Relaxed surfaces of Nd5Zn4I (P4/mmm)

Miller indices refer to the conventional cell with roughly a = 3.7 Å, c = 18.6 Å. A slab's termination, or an adsorbate's site, needn't be the most stable one. Unless it was free, the lattice is the bulk crystal's, which may come from another functional.

A (001) slab (2 I, 10 Nd and 8 Zn atoms, net moment 2.1 μB), relaxed in r2SCAN+rVV10:
20
Lattice="5.2024 0 0 0 5.2024 0 0 0 34.5725" pbc="T T F"
I 2.601 0 7.911
Nd 0 0 10.142
Nd 2.601 2.601 10.142
Zn 0 2.601 11.782
Zn 2.601 0 11.927
Nd 0 0 13.68
Nd 2.601 2.601 13.68
Zn 2.601 0 15.44
Zn 0 2.601 15.465
Nd 0 0 17.286
Nd 2.601 2.601 17.286
Zn 2.601 0 19.108
Zn 0 2.601 19.133
Nd 0 0 20.893
Nd 2.601 2.601 20.893
Zn 0 2.601 22.646
Zn 2.601 0 22.79
Nd 0 0 24.431
Nd 2.601 2.601 24.431
I 0 2.601 26.661

A (110) slab (4 I, 20 Nd and 16 Zn atoms, net moment 7.3 μB), relaxed in r2SCAN+rVV10:
40
Lattice="5.2024 0 0 0 19.0525 0 0 0 23.3237" pbc="T T F"
I 2.601 9.526 7.184
Nd 0 3.603 7.62
Nd 0 15.45 7.62
Nd 0 0 7.802
Nd 0 7.165 7.877
Nd 0 11.887 7.877
Zn 2.601 1.804 7.993
Zn 2.601 5.375 7.986
Zn 2.601 13.678 7.986
Zn 2.601 17.249 7.993
Zn 0 1.859 10.166
Zn 0 5.336 10.248
I 0 9.526 10.227
Zn 0 13.716 10.248
Zn 0 17.194 10.166
Nd 2.601 3.575 10.454
Nd 2.601 7.178 10.499
Nd 2.601 11.875 10.499
Nd 2.601 15.478 10.454
Nd 2.601 0 10.566
Nd 0 0 12.758
Nd 0 7.178 12.825
Nd 0 11.875 12.825
Nd 0 3.575 12.87
Nd 0 15.478 12.87
Zn 2.601 5.336 13.076
I 2.601 9.526 13.096
Zn 2.601 13.716 13.076
Zn 2.601 1.859 13.157
Zn 2.601 17.194 13.157
Zn 0 1.804 15.331
Zn 0 5.375 15.338
Zn 0 13.678 15.338
Zn 0 17.249 15.331
Nd 2.601 7.165 15.446
Nd 2.601 11.887 15.446
Nd 2.601 0 15.522
Nd 2.601 3.603 15.704
Nd 2.601 15.45 15.704
I 0 9.526 16.139

A (112) slab (5 I, 25 Nd and 20 Zn atoms, net moment 6.8 μB), relaxed in r2SCAN+rVV10 with the first 22 atoms held:
50
Lattice="5.2024 0 0 0 19.75 0 0 0 29.3324" pbc="T T F"
I 2.601 7.819 12.157
Nd 2.601 17.694 12.157
Zn 0 19.451 12.636
Nd 0 10.097 12.779
Nd 2.601 1.406 13.102
Zn 2.601 11.773 13.236
Zn 0 3.181 13.587
Nd 0 13.548 13.721
Nd 2.601 4.857 14.044
Zn 2.601 15.253 14.187
I 0 7.134 14.666
Nd 0 17.009 14.666
Zn 2.601 18.766 15.146
Nd 2.601 9.412 15.288
Nd 0 0.721 15.611
Zn 0 11.087 15.746
Zn 2.601 2.496 16.096
Nd 2.601 12.863 16.23
Nd 0 4.172 16.554
Zn 0 14.568 16.696
I 2.601 6.449 17.176
Nd 2.601 16.324 17.176
Nd 0 11.456 8.008
Zn 2.601 13.017 8.403
Nd 0 14.899 8.668
I 0 8.407 9.173
Zn 2.601 16.563 9.321
Nd 0 18.357 9.726
Zn 2.601 0.386 10.267
Nd 2.601 10.604 10.342
Nd 0 2.159 10.623
Zn 0 12.466 10.765
Zn 2.601 3.816 11.167
Nd 2.601 14.162 11.243
Nd 0 5.657 11.5
Zn 0 15.922 11.595
Zn 0 18.097 17.738
Nd 0 8.611 17.833
Nd 2.601 0.107 18.09
Zn 2.601 10.453 18.165
Zn 0 1.803 18.567
Nd 0 12.109 18.709
Nd 2.601 3.665 18.99
Zn 2.601 13.883 19.066
Nd 0 15.661 19.606
Zn 2.601 17.456 20.012
I 0 5.862 20.16
Nd 0 19.119 20.665
Zn 2.601 1.252 20.93
Nd 0 2.813 21.325

A (101) slab (3 I, 15 Nd and 12 Zn atoms, net moment 2.9 μB), relaxed in r2SCAN+rVV10:
30
Lattice="3.6787 0 0 0 19.4044 0 0 0 25.6655" pbc="T T F"
Zn 1.839 1.917 8.034
Nd 0 11.545 8.138
Zn 1.839 4.639 8.633
Nd 0 15.106 8.675
I 1.839 8.842 8.943
Nd 0 18.883 9.277
Zn 1.839 12.974 10.035
Nd 0 2.872 10.197
Nd 0 6.375 10.609
Zn 1.839 16.711 10.56
Zn 1.839 0.656 11.437
Nd 0 10.78 11.405
Nd 0 14.51 12.059
Zn 1.839 4.341 12.261
I 1.839 8.307 12.833
Nd 0 18.01 12.833
Zn 1.839 12.274 13.405
Nd 0 2.105 13.607
Zn 1.839 15.959 14.228
Nd 0 5.835 14.261
Nd 0 10.239 15.057
Zn 1.839 19.308 15.105
Nd 0 13.743 15.468
Zn 1.839 3.641 15.631
Nd 0 17.137 16.388
I 1.839 7.773 16.723
Nd 0 1.509 16.99
Zn 1.839 11.976 17.033
Nd 0 5.07 17.528
Zn 1.839 14.698 17.631

A (113) slab (5 I, 25 Nd and 20 Zn atoms, net moment 7.1 μB), relaxed in r2SCAN+rVV10 with the first 27 atoms held:
50
Lattice="5.2024 0 0 2.6012 20.5887 0 0 0 30.5803" pbc="T T F"
Zn 5.202 14.96 12.193
Zn 5.202 2.065 12.533
Nd 5.202 9.028 12.574
Nd 2.601 16.645 12.883
Nd 2.601 3.673 13.192
Zn 2.601 10.636 13.233
Zn 5.202 18.33 13.573
Nd 5.202 12.339 13.93
I 5.202 5.858 14.087
Nd 2.601 19.965 14.243
Zn 2.601 13.974 14.6
Zn 2.601 1.08 14.94
Nd 2.601 8.042 14.981
Nd 5.202 15.659 15.29
Nd 5.202 2.687 15.599
Zn 5.202 9.65 15.64
Zn 2.601 17.344 15.98
Nd 2.601 11.353 16.337
I 2.601 4.872 16.494
Nd 5.202 18.979 16.65
Zn 5.202 12.988 17.007
Zn 5.202 0.094 17.348
Nd 5.202 7.056 17.389
Nd 2.601 14.673 17.697
Nd 2.601 1.701 18.006
Zn 2.601 8.664 18.047
Zn 5.202 16.358 18.387
Nd 5.202 11.079 7.941
Zn 2.601 12.484 8.606
Nd 5.202 14.268 9.128
Zn 2.601 15.889 9.931
Nd 2.601 9.925 10.311
Nd 5.202 17.597 10.556
Zn 5.202 11.587 10.847
I 2.601 6.822 11.209
Zn 2.601 19.28 11.287
Nd 2.601 13.282 11.567
Nd 2.601 0.391 11.834
Nd 5.202 10.325 18.751
Nd 2.601 18.048 19.016
I 5.202 3.848 19.062
Zn 2.601 12.028 19.283
Zn 5.202 19.611 19.73
Nd 5.202 13.696 20.021
Nd 5.202 0.837 20.437
Zn 2.601 15.396 20.647
Nd 5.202 16.885 21.462
I 2.601 2.567 22.019
Zn 2.601 18.696 21.989
Nd 5.202 20.108 22.668

A (101) slab (3 I, 15 Nd and 12 Zn atoms, net moment 3 μB), relaxed in r2SCAN+rVV10 with the first 12 atoms held:
30
Lattice="3.6787 0 0 0 19.4044 0 0 0 26.9374" pbc="T T F"
Zn 1.839 12.331 11.372
Nd 0 5.641 11.954
Zn 1.839 15.873 12.056
Zn 1.839 0.044 12.746
Nd 0 10.277 12.849
Zn 1.839 3.586 13.43
Nd 0 13.789 13.527
I 1.839 7.61 14.207
Nd 0 17.312 14.207
Nd 0 1.431 14.887
Zn 1.839 11.634 14.984
Nd 0 4.943 15.565
Zn 1.839 12.981 7.99
Zn 1.839 16.506 8.506
Zn 1.839 0.888 9.24
Nd 0 10.963 9.413
Zn 1.839 4.027 9.927
Nd 0 14.506 9.919
I 1.839 8.263 10.378
Nd 0 18.041 10.554
Nd 0 2.102 11.309
Zn 1.839 15.177 15.713
Nd 0 9.431 16.314
Zn 1.839 18.755 16.403
Nd 0 13.06 16.982
Zn 1.839 2.945 17.078
Nd 0 16.659 17.658
I 1.839 7.354 18.266
Nd 0 0.875 18.369
Nd 0 4.554 18.824

A (111) slab (5 I, 25 Nd and 20 Zn atoms, net moment 7.8 μB), relaxed in r2SCAN+rVV10 with the first 18 atoms held:
50
Lattice="5.2024 0 0 2.6012 19.2293 0 0 0 28.0872" pbc="T T F"
Zn 5.202 0.748 11.872
Nd 2.601 2.5 12.111
Zn 5.202 4.323 12.36
Nd 2.601 6.044 12.595
I 5.202 8.383 12.915
Nd 2.601 10.722 13.234
Zn 5.202 12.443 13.469
Nd 2.601 14.267 13.718
Zn 5.202 16.018 13.957
Nd 2.601 17.822 14.203
Zn 2.601 0.397 14.45
Nd 5.202 2.148 14.689
Zn 2.601 3.971 14.938
Nd 5.202 5.692 15.173
I 2.601 8.031 15.492
Nd 5.202 10.37 15.811
Zn 2.601 12.092 16.046
Nd 5.202 13.915 16.295
I 5.202 9.193 7.514
Nd 2.601 11.331 8.158
Zn 5.202 13.206 8.492
Nd 2.601 14.957 8.538
Zn 5.202 16.639 9.016
Nd 2.601 18.526 9.156
Zn 2.601 1.091 9.455
Nd 5.202 2.94 9.568
Zn 2.601 4.665 9.891
Nd 5.202 6.571 9.974
I 2.601 8.743 10.311
Nd 5.202 10.906 10.64
Zn 2.601 12.822 10.838
Nd 5.202 14.525 11.22
Zn 2.601 16.331 11.295
Nd 5.202 18.139 11.71
Zn 2.601 15.643 16.599
Nd 5.202 17.503 16.666
Zn 5.202 0.071 17.093
Nd 2.601 1.873 17.231
Zn 5.202 3.614 17.467
Nd 2.601 5.481 17.681
Nd 2.601 10.128 18.302
Zn 5.202 11.879 18.54
I 5.202 7.833 18.759
Nd 2.601 13.59 18.932
Zn 5.202 15.379 18.947
Nd 2.601 17.151 19.266
Zn 5.202 18.925 19.403
Nd 5.202 1.432 19.873
Zn 2.601 3.301 19.926
Nd 5.202 4.857 20.119

A (103) slab (4 I, 20 Nd and 16 Zn atoms, net moment 3 μB), relaxed in r2SCAN+rVV10:
40
Lattice="3.6787 0 0 0 22.018 0 0 0 27.8391" pbc="T T F"
Zn 1.839 14.226 7.986
Nd 0 2.728 8.088
I 1.839 9.016 8.786
Nd 0 11.98 8.805
Zn 1.839 0.549 9.024
Nd 0 20.114 9.242
Nd 0 6.132 9.681
Zn 1.839 17.744 10.14
Zn 1.839 3.719 10.31
Nd 0 15.253 10.28
Zn 1.839 12.674 11.136
Nd 0 1.308 11.363
Zn 1.839 20.787 11.589
Nd 0 10.102 11.714
I 1.839 7.254 12.221
Nd 0 18.381 12.523
Zn 1.839 15.823 12.757
Nd 0 4.443 12.88
Nd 0 13.387 13.622
Zn 1.839 1.945 13.782
Zn 1.839 10.854 14.057
Nd 0 21.43 14.217
Nd 0 8.356 14.96
Zn 1.839 18.994 15.083
Nd 0 16.436 15.316
I 1.839 5.545 15.618
Nd 0 2.697 16.125
Zn 1.839 14.03 16.25
Nd 0 11.49 16.476
Zn 1.839 0.124 16.703
Zn 1.839 9.08 17.529
Nd 0 19.563 17.559
Zn 1.839 17.073 17.699
Nd 0 6.667 18.158
Nd 0 14.702 18.597
Zn 1.839 12.25 18.815
Nd 0 0.818 19.035
I 1.839 3.783 19.053
Nd 0 10.07 19.752
Zn 1.839 20.591 19.853
